Relaxed structures: Pnma YAlO3(100) on R-3 MnTiO3(10-14)

1 cell of YAlO3(100) on 1 of MnTiO3(10-14), with [001] along [1-210]; the film is strained by +2.7% and −1.1% in the plane and −0.5% along its normal. The learned potential PET-MAD placed the film on the substrate, for up to three pairs of terminations. DFT then relaxed up to 6 Å on each side of the interface, with the rest of the substrate held and the rest of the film rigid, and the same atoms of each slab alone.

The interface (14 Al, 14 Mn, 84 O, 14 Ti and 14 Y atoms), relaxed in r2SCAN+rVV10:
140
Lattice="5.113 0 0 0 7.5555 0 0 0 50.4" pbc="T T F"
O 1.53 0.276 6.662
O 4.293 1.34 7.315
O 0.657 5.157 7.353
Ti 0.183 6.928 7.634
Mn 0.107 3.09 7.782
Ti 2.657 0.873 7.938
Mn 2.469 4.791 8.206
O 3.449 6.571 8.246
O 1.964 2.699 8.307
O 1.034 7.467 9.146
O 4.101 3.838 9.261
O 3.276 1.127 10.007
O 1.705 4.784 10.075
Ti 2.577 2.808 10.302
Mn 2.579 6.68 10.317
Mn 0.014 0.623 10.741
Ti 0.009 4.409 10.748
O 0.872 2.477 11.017
O 4.415 6.118 11.043
O 3.574 3.412 11.786
O 1.557 7.299 11.962
O 4.236 0.664 12.698
O 0.68 4.62 12.657
Mn 0 2.523 13.031
Ti 0 6.348 12.971
Mn 2.557 4.114 13.404
Ti 2.557 0.289 13.463
O 3.433 5.972 13.736
O 1.876 2.017 13.778
O 0.999 6.893 14.472
O 4.114 3.204 14.725
O 3.237 0.525 15.42
O 1.679 4.124 15.461
Ti 2.557 2.253 15.734
Mn 2.557 5.983 15.794
Mn 0 0.018 16.167
Ti 0 3.749 16.226
O 0.877 1.877 16.5
O 4.433 5.477 16.541
O 3.556 2.798 17.235
O 1.557 6.664 17.489
O 4.236 0.029 18.224
O 0.68 3.985 18.183
Ti 0 5.713 18.497
Mn 0 1.887 18.557
Mn 2.557 3.479 18.93
Ti 2.557 7.209 18.989
O 1.876 1.381 19.304
O 3.433 5.337 19.263
O 0.99 6.27 19.987
O 4.125 2.582 20.242
O 3.225 7.449 20.921
O 1.679 3.496 21.012
Ti 2.537 1.613 21.228
Mn 2.531 5.354 21.319
Ti 5.099 3.087 21.748
Mn 5.101 6.998 21.675
O 0.89 1.278 21.995
O 4.405 4.82 22.046
O 3.584 2.122 22.723
O 1.443 6.037 22.941
O 4.141 7.037 23.634
O 0.557 3.382 23.846
Ti 4.958 5.13 23.963
Mn 2.472 2.8 24.237
Mn 4.906 1.293 24.365
Ti 2.445 6.731 24.391
O 3.236 4.722 24.555
O 1.767 0.846 24.702
O 0.823 5.858 25.479
O 3.525 2.426 25.97
O 3.31 6.697 26.162
Y 2.408 4.653 26.784
O 0.185 0.811 26.956
Al 4.923 6.499 27.034
Y 2.393 0.836 27.24
Al 4.819 2.618 27.218
O 4.546 4.521 27.245
O 1.34 2.98 27.991
O 1.308 6.159 28.12
O 3.838 2.337 28.678
O 3.887 6.765 28.652
Y 4.962 4.636 29.438
O 1.912 0.809 29.57
Al 2.328 2.675 29.694
Al 2.342 6.488 29.67
O 2.728 4.569 29.772
Y 4.824 0.772 29.975
O 0.818 3.027 30.751
O 0.843 6.154 30.786
O 3.386 6.794 31.244
O 3.37 2.364 31.26
Y 2.258 4.581 32.057
O 0.204 0.803 32.22
Al 4.891 2.692 32.328
Al 4.892 6.47 32.328
O 4.465 4.581 32.436
Y 2.412 0.803 32.598
O 1.281 3.032 33.421
O 1.28 6.129 33.423
O 3.837 2.353 33.875
O 3.837 6.809 33.875
Y 4.968 4.581 34.698
O 1.909 0.803 34.86
Al 2.335 2.691 34.969
Al 2.335 6.47 34.968
O 2.761 4.58 35.077
Y 4.814 0.803 35.239
O 0.832 3.032 36.062
O 0.834 6.13 36.064
O 3.389 2.352 36.516
O 3.389 6.81 36.515
Y 2.258 4.581 37.339
O 0.204 0.803 37.502
Al 4.891 2.692 37.61
Al 4.892 6.47 37.61
O 4.465 4.581 37.718
Y 2.412 0.803 37.88
O 1.281 3.032 38.703
O 1.28 6.129 38.705
O 3.826 2.351 39.16
O 3.826 6.81 39.159
Y 4.958 4.581 39.957
O 1.919 0.803 40.194
Al 2.34 2.714 40.276
Al 2.34 6.446 40.275
O 2.761 4.58 40.388
Y 4.763 0.803 40.555
O 0.8 3.013 41.259
O 0.803 6.146 41.261
O 3.392 2.383 41.876
O 3.392 6.777 41.877
Al 4.995 2.791 42.799
Y 2.26 4.584 42.757
Al 4.995 6.37 42.8
O 5.106 0.802 42.861
O 4.471 4.58 43.047
Y 2.179 0.805 43.17
O 1.388 2.805 43.816
O 1.389 6.358 43.817

The strained slab of Pnma YAlO3(100) alone (14 Al, 42 O and 14 Y atoms), relaxed in r2SCAN+rVV10:
70
Lattice="5.113 0 0 0 7.5555 0 0 0 30.72" pbc="T T F"
O 3.256 2.597 6.527
O 3.255 6.596 6.528
Y 2.462 4.597 7.171
O 0.164 0.819 7.285
Al 4.755 2.606 7.538
O 4.652 4.597 7.47
Al 4.755 6.587 7.538
Y 2.374 0.82 7.567
O 1.249 3.011 8.447
O 1.249 6.182 8.448
O 3.841 2.389 9.078
O 3.841 6.803 9.078
Y 4.986 4.597 9.773
O 1.886 0.819 9.94
Al 2.3 2.683 10.058
O 2.717 4.596 10.113
Al 2.301 6.51 10.058
Y 4.801 0.819 10.381
O 0.809 3.042 11.154
O 0.81 6.15 11.155
O 3.35 2.379 11.642
O 3.35 6.814 11.642
Y 2.235 4.597 12.444
O 0.181 0.819 12.606
Al 4.868 2.707 12.714
Al 4.869 6.486 12.714
O 4.442 4.596 12.823
Y 2.389 0.819 12.985
O 1.258 3.048 13.807
O 1.257 6.145 13.81
O 3.814 2.368 14.261
O 3.815 6.825 14.261
Y 4.945 4.597 15.085
O 1.886 0.819 15.247
Al 2.312 2.707 15.356
Al 2.312 6.486 15.355
O 2.738 4.596 15.464
Y 4.792 0.819 15.626
O 0.809 3.047 16.448
O 0.811 6.145 16.451
O 3.366 2.368 16.902
O 3.366 6.826 16.901
Y 2.235 4.597 17.726
O 0.181 0.819 17.888
Al 4.868 2.707 17.996
Al 4.869 6.486 17.996
O 4.442 4.596 18.105
Y 2.389 0.819 18.267
O 1.258 3.048 19.089
O 1.257 6.145 19.092
O 3.803 2.367 19.546
O 3.803 6.826 19.546
Y 4.936 4.597 20.344
O 1.896 0.818 20.581
Al 2.317 2.73 20.662
Al 2.317 6.462 20.662
O 2.738 4.596 20.775
Y 4.74 0.819 20.942
O 0.777 3.029 21.646
O 0.78 6.162 21.648
O 3.369 2.399 22.262
O 3.369 6.792 22.263
Y 2.237 4.599 23.144
O 5.083 0.818 23.248
Al 4.972 2.807 23.186
Al 4.972 6.385 23.187
O 4.448 4.596 23.434
Y 2.156 0.821 23.557
O 1.365 2.821 24.202
O 1.366 6.374 24.204
